Relaxed structures: P42/mnm SnO2(100) on Pnma LaScO3(100)

3 cells of SnO2(100) on 1 of LaScO3(100), with [01-1] along [001]; the film is strained by +2.7% and −2.3% in the plane and +0.0% along its normal. The learned potential PET-MAD placed the film on the substrate, for up to three pairs of terminations. DFT then relaxed up to 6 Å on each side of the interface, with the rest of the substrate held and the rest of the film rigid, and the same atoms of each slab alone.

The interface (14 La, 90 O, 14 Sc and 24 Sn atoms), relaxed in r2SCAN+rVV10:
142
Lattice="5.6724 0 0 0 8.0829 0 0 0 51.84" pbc="T T F"
O 3.719 0.116 6.574
O 3.719 3.926 6.571
O 0.506 2.023 7.204
La 2.951 6.065 7.29
Sc 5.505 0.099 7.511
Sc 5.503 3.946 7.51
La 2.805 2.026 7.602
O 5.271 6.064 7.59
O 1.635 4.442 8.607
O 1.635 7.681 8.608
O 4.559 0.4 9.225
O 4.556 3.637 9.224
O 2.276 2.022 10.124
La 0.1 6.063 10.051
Sc 2.808 0.011 10.313
Sc 2.808 4.032 10.314
O 3.377 6.063 10.445
La 5.62 2.022 10.626
O 1.157 4.469 11.511
O 1.157 7.655 11.511
O 3.993 0.427 12.043
O 3.993 3.614 12.043
O 0.564 2.021 13.036
La 2.774 6.062 12.97
Sc 0 0 13.224
Sc 0 4.041 13.224
O 5.108 6.062 13.412
La 2.898 2.021 13.477
O 1.679 4.469 14.404
O 1.679 7.655 14.404
O 4.516 0.427 14.936
O 4.516 3.614 14.936
O 2.272 2.021 15.929
La 0.062 6.062 15.863
Sc 2.836 0 16.117
Sc 2.836 4.041 16.117
O 3.4 6.062 16.305
La 5.61 2.021 16.37
O 1.157 4.469 17.297
O 1.157 7.655 17.297
O 3.993 0.427 17.829
O 3.993 3.614 17.829
O 0.564 2.021 18.822
La 2.774 6.062 18.756
Sc 0 0 19.01
Sc 0 4.041 19.01
O 5.108 6.062 19.198
La 2.898 2.021 19.264
O 1.679 4.469 20.19
O 1.679 7.655 20.19
O 4.507 0.457 20.641
O 4.538 3.629 20.724
O 2.339 2.009 21.737
Sc 2.848 4.049 21.843
La 0.061 6.059 21.79
Sc 2.894 8.06 21.838
O 3.349 6.051 22.023
La 5.622 2.021 22.106
O 1.164 4.227 23.03
O 4.244 0.474 23.336
O 1.462 7.89 23.374
O 3.958 3.651 23.614
O 5.262 6.073 24.246
La 2.897 6.054 24.546
La 2.713 1.91 24.561
Sc 0.014 4.104 24.728
O 0.297 2.015 24.877
Sc 5.574 8.007 24.872
O 1.685 4.613 25.89
O 3.757 7.835 25.878
O 1.116 7.363 26.519
O 4.759 4.527 26.604
O 2.906 2.091 26.863
Sn 0.823 5.488 27.488
Sn 2.752 0.126 27.577
Sn 4.535 2.865 27.733
O 2.543 6.301 28.431
O 4.521 0.928 28.459
O 0.626 3.609 28.497
O 5.354 6.315 28.994
O 1.633 0.916 29.096
O 3.454 3.655 29.184
Sn 5.604 0.094 29.943
Sn 1.751 2.819 29.995
Sn 3.651 5.544 29.975
O 0.081 1.979 30.882
O 1.962 4.708 30.887
O 3.888 7.401 30.862
O 2.918 1.998 31.445
O 4.816 4.703 31.43
O 1.054 7.374 31.42
Sn 2.717 0.13 32.341
Sn 4.608 2.825 32.341
Sn 0.826 5.519 32.341
O 4.374 0.978 33.285
O 0.592 3.672 33.285
O 2.483 6.366 33.285
O 1.537 0.979 33.772
O 3.428 3.673 33.772
O 5.319 6.367 33.772
Sn 5.554 0.13 34.716
Sn 1.772 2.824 34.716
Sn 3.663 5.518 34.716
O 0.114 1.979 35.658
O 2.005 4.673 35.658
O 3.895 7.368 35.658
O 2.95 1.978 36.149
O 4.84 4.673 36.149
O 1.059 7.367 36.149
Sn 2.717 0.13 37.092
Sn 4.608 2.825 37.092
Sn 0.826 5.519 37.092
O 4.374 0.978 38.036
O 0.592 3.672 38.036
O 2.483 6.366 38.036
O 1.537 0.979 38.523
O 3.428 3.673 38.523
O 5.319 6.367 38.523
Sn 5.554 0.13 39.467
Sn 1.772 2.824 39.467
Sn 3.663 5.518 39.467
O 0.097 1.996 40.38
O 1.988 4.69 40.38
O 3.878 7.384 40.38
O 2.929 1.999 40.927
O 4.82 4.693 40.927
O 1.039 7.388 40.927
Sn 2.724 0.128 41.837
Sn 4.614 2.822 41.837
Sn 0.833 5.516 41.837
O 4.435 0.934 42.721
O 0.653 3.629 42.721
O 2.544 6.323 42.721
O 1.657 0.893 43.378
O 3.548 3.587 43.378
O 5.439 6.281 43.378
Sn 5.505 0.172 44.251
Sn 1.724 2.866 44.251
Sn 3.614 5.561 44.251
O 0.297 1.86 45.265
O 2.188 4.554 45.265
O 4.079 7.249 45.265

The strained slab of P42/mnm SnO2(100) alone (48 O and 24 Sn atoms), relaxed in r2SCAN+rVV10:
72
Lattice="5.6724 0 0 0 8.0829 0 0 0 32" pbc="T T F"
O 3.101 1.881 6.649
O 4.992 4.575 6.649
O 1.21 7.269 6.65
Sn 2.647 0.186 7.658
Sn 4.538 2.88 7.658
Sn 0.756 5.575 7.659
O 4.476 0.901 8.527
O 0.695 3.595 8.526
O 2.586 6.29 8.526
O 1.583 0.944 9.186
O 3.474 3.638 9.185
O 5.364 6.333 9.185
Sn 5.54 0.141 10.07
Sn 1.758 2.836 10.07
Sn 3.649 5.53 10.07
O 0.073 2.012 10.979
O 1.964 4.706 10.979
O 3.854 7.401 10.978
O 2.914 2.009 11.523
O 4.805 4.703 11.523
O 1.023 7.397 11.523
Sn 2.699 0.143 12.437
Sn 4.59 2.837 12.437
Sn 0.808 5.532 12.437
O 4.356 0.991 13.382
O 0.574 3.685 13.382
O 2.465 6.379 13.382
O 1.519 0.991 13.869
O 3.41 3.686 13.869
O 5.301 6.38 13.869
Sn 5.536 0.142 14.812
Sn 1.754 2.837 14.812
Sn 3.645 5.531 14.812
O 0.096 1.992 15.755
O 1.987 4.686 15.755
O 3.877 7.38 15.755
O 2.932 1.991 16.246
O 4.823 4.686 16.246
O 1.041 7.38 16.246
Sn 2.699 0.143 17.188
Sn 4.59 2.837 17.188
Sn 0.808 5.532 17.188
O 4.356 0.991 18.133
O 0.574 3.685 18.133
O 2.465 6.379 18.133
O 1.519 0.991 18.62
O 3.41 3.686 18.62
O 5.301 6.38 18.62
Sn 5.536 0.142 19.563
Sn 1.754 2.837 19.563
Sn 3.645 5.531 19.563
O 0.079 2.009 20.476
O 1.97 4.703 20.476
O 3.861 7.397 20.476
O 2.912 2.012 21.023
O 4.802 4.706 21.023
O 1.021 7.4 21.023
Sn 2.706 0.14 21.934
Sn 4.596 2.835 21.934
Sn 0.815 5.529 21.934
O 4.417 0.947 22.818
O 0.635 3.642 22.818
O 2.526 6.336 22.818
O 1.639 0.905 23.475
O 3.53 3.6 23.475
O 5.421 6.294 23.475
Sn 5.487 0.185 24.347
Sn 1.706 2.879 24.347
Sn 3.596 5.574 24.347
O 0.28 1.873 25.361
O 2.17 4.567 25.361
O 4.061 7.261 25.361
